Relaxed surfaces of Mg2Ir5SiB2 (P4/mbm)

Miller indices refer to the conventional cell with roughly a = 9.3 Å, c = 2.9 Å. A slab's termination, or an adsorbate's site, needn't be the most stable one. Unless it was free, the lattice is the bulk crystal's, which may come from another functional.

A (001) slab (12 B, 30 Ir, 12 Mg and 6 Si atoms), relaxed in r2SCAN:
60
Lattice="9.336 0 0 0 9.336 0 0 0 23.0004" pbc="T T F"
B 5.957 1.11 7.323
Mg 7.803 3.013 7.299
Mg 1.533 6.323 7.299
B 3.379 8.226 7.323
Si 4.668 4.668 7.434
Ir 4.668 0 8.376
Ir 5.383 2.687 8.485
Ir 3.953 6.649 8.485
Ir 7.418 0.646 8.647
Ir 1.919 8.69 8.647
Ir 2.692 4.053 8.656
Ir 0 4.668 8.666
Ir 6.644 5.283 8.656
Ir 0.612 1.925 8.811
Ir 8.724 7.411 8.811
Mg 3.1 1.649 9.812
Mg 6.236 7.687 9.812
B 5.911 1.149 10.008
B 1.099 3.503 10
Si 4.668 4.668 10.041
B 8.237 5.833 10
B 3.425 8.187 10.008
Si 0 0 10.089
Mg 7.702 3.043 10.142
Mg 1.634 6.293 10.142
Ir 4.668 0 11.344
Ir 5.314 2.7 11.386
Ir 4.022 6.636 11.386
Ir 7.362 0.658 11.528
Ir 2.694 4.01 11.473
Ir 6.642 5.326 11.473
Ir 1.974 8.678 11.528
Ir 0.646 1.968 11.614
Ir 8.69 7.368 11.614
Ir 0 4.668 11.656
Mg 3.034 1.625 12.858
Si 4.668 4.668 12.912
Mg 6.302 7.711 12.858
Si 0 0 12.959
B 5.767 1.165 13
B 1.243 3.519 12.992
B 8.093 5.817 12.992
B 3.569 8.171 13
Mg 7.768 3.019 13.188
Mg 1.568 6.317 13.188
Ir 5.28 2.743 14.189
Ir 4.056 6.593 14.189
Ir 4.668 0 14.334
Ir 7.36 0.615 14.344
Ir 1.976 8.721 14.344
Ir 2.75 4.022 14.353
Ir 6.587 5.314 14.353
Ir 0.715 1.981 14.515
Ir 8.621 7.355 14.515
Ir 0 4.668 14.624
Si 0 0 15.567
Mg 3.135 1.655 15.701
B 1.289 3.558 15.677
B 8.047 5.778 15.677
Mg 6.201 7.681 15.701

A (001) slab with CO added as an adsorbate (12 B, 1 C, 30 Ir, 12 Mg, 1 O and 6 Si atoms), relaxed in r2SCAN with the first 35 atoms held:
62
Lattice="9.336 0 0 0 9.336 0 0 0 23.0004" pbc="T T F"
Mg 7.803 3.013 6.049
Mg 1.533 6.323 6.049
B 5.957 1.11 6.073
B 3.379 8.226 6.073
Si 4.668 4.668 6.184
Ir 4.668 0 7.126
Ir 5.383 2.687 7.235
Ir 3.953 6.649 7.235
Ir 7.418 0.646 7.397
Ir 2.692 4.053 7.406
Ir 0 4.668 7.416
Ir 6.644 5.283 7.406
Ir 1.919 8.69 7.397
Ir 0.612 1.925 7.561
Ir 8.724 7.411 7.561
Mg 3.1 1.649 8.562
Mg 6.236 7.687 8.562
Si 0 0 8.839
B 5.911 1.149 8.758
B 1.099 3.503 8.75
Si 4.668 4.668 8.791
B 8.237 5.833 8.75
B 3.425 8.187 8.758
Mg 7.702 3.043 8.892
Mg 1.634 6.293 8.892
Ir 4.668 0 10.094
Ir 5.314 2.7 10.136
Ir 4.022 6.636 10.136
Ir 2.694 4.01 10.223
Ir 6.642 5.326 10.223
Ir 7.362 0.658 10.278
Ir 1.974 8.678 10.278
Ir 0.646 1.968 10.364
Ir 0 4.668 10.406
Ir 8.69 7.368 10.364
Mg 3.033 1.625 11.607
Mg 6.302 7.702 11.603
B 5.79 1.18 11.749
B 1.231 3.51 11.743
Si 4.658 4.669 11.667
B 8.093 5.805 11.742
B 3.575 8.18 11.724
Si 9.333 9.332 11.718
Mg 7.779 3.01 11.94
Mg 1.567 6.311 11.922
Ir 5.29 2.74 12.939
Ir 4.678 0.013 13.058
Ir 7.375 0.609 13.099
Ir 2.736 3.974 13.1
Ir 6.608 5.29 13.099
Ir 4.003 6.577 13.065
Ir 1.977 8.732 13.089
Ir 0.72 1.962 13.269
Ir 8.63 7.342 13.266
Ir 0.005 4.655 13.379
Si 0.008 9.318 14.331
B 1.279 3.54 14.439
B 8.057 5.771 14.435
Mg 6.243 7.71 14.438
Mg 3.147 1.645 14.461
C 3.616 6.452 14.872
O 3.368 6.415 16

A (001) slab with CO added as an adsorbate (12 B, 1 C, 30 Ir, 12 Mg, 1 O and 6 Si atoms), relaxed in r2SCAN with the first 35 atoms held:
62
Lattice="9.336 0 0 0 9.336 0 0 0 23.0004" pbc="T T F"
Mg 7.803 3.013 6.049
Mg 1.533 6.323 6.049
B 5.957 1.11 6.073
B 3.379 8.226 6.073
Si 4.668 4.668 6.184
Ir 4.668 0 7.126
Ir 5.383 2.687 7.235
Ir 3.953 6.649 7.235
Ir 7.418 0.646 7.397
Ir 2.692 4.053 7.406
Ir 0 4.668 7.416
Ir 6.644 5.283 7.406
Ir 1.919 8.69 7.397
Ir 0.612 1.925 7.561
Ir 8.724 7.411 7.561
Mg 3.1 1.649 8.562
Mg 6.236 7.687 8.562
Si 0 0 8.839
B 5.911 1.149 8.758
B 1.099 3.503 8.75
Si 4.668 4.668 8.791
B 8.237 5.833 8.75
B 3.425 8.187 8.758
Mg 7.702 3.043 8.892
Mg 1.634 6.293 8.892
Ir 4.668 0 10.094
Ir 5.314 2.7 10.136
Ir 4.022 6.636 10.136
Ir 2.694 4.01 10.223
Ir 6.642 5.326 10.223
Ir 7.362 0.658 10.278
Ir 1.974 8.678 10.278
Ir 0.646 1.968 10.364
Ir 0 4.668 10.406
Ir 8.69 7.368 10.364
Mg 3.042 1.614 11.606
Mg 6.305 7.707 11.605
B 1.234 3.504 11.738
Si 4.63 4.709 11.699
B 8.087 5.809 11.74
B 3.589 8.176 11.736
Si 0.001 9.312 11.705
B 5.808 1.212 11.755
Mg 7.77 3.011 11.932
Mg 1.589 6.304 11.897
Ir 5.282 2.779 12.941
Ir 4.718 0.035 13.06
Ir 7.393 0.599 13.09
Ir 2.736 3.976 13.101
Ir 6.569 5.332 13.103
Ir 4.013 6.657 13.096
Ir 0.751 1.915 13.249
Ir 8.632 7.328 13.263
Ir 2.049 8.625 13.261
Ir 0.001 4.633 13.356
Si 0.005 9.302 14.33
B 1.267 3.516 14.425
B 8.054 5.742 14.42
Mg 3.174 1.664 14.466
Mg 6.229 7.683 14.464
C 2.876 7.291 14.625
O 2.682 7.057 15.762
